Relaxed surfaces of InSb3S6 (Cmc21)

Miller indices refer to the conventional cell with roughly a = 11.4 Å, b = 14.4 Å, c = 6.8 Å. A slab's termination, or an adsorbate's site, needn't be the most stable one. Unless it was free, the lattice is the bulk crystal's, which may come from another functional.

A (110) slab with H added as an adsorbate (HIn2S12Sb6, net moment 1 μB), relaxed in r2SCAN+rVV10 with the first 10 atoms held:
21
Lattice="6.6848 0 0 0 8.9401 0 0 0 22.1233" pbc="T T F"
S 2.424 7.751 6.044
S 2.248 2.508 6.567
Sb 3.431 4.643 6.899
S 5.902 0.789 7.126
In 3.481 0.545 7.451
Sb 0.749 7.421 7.779
S 5.493 4.33 8.126
Sb 0.335 2.34 8.756
S 2.043 5.284 8.879
S 1.916 8.904 9.375
S 5.36 7.246 10.313
Sb 3.645 4.843 10.902
S 5.678 1.879 11.064
S 2.4 2.679 11.122
Sb 4.155 8.797 11.812
In 0.039 6.567 12.321
S 2.464 6.362 12.496
Sb 0.826 1.65 12.702
S 5.482 4.606 13.27
S 5.673 8.369 13.703
H 4.79 5.46 14.051
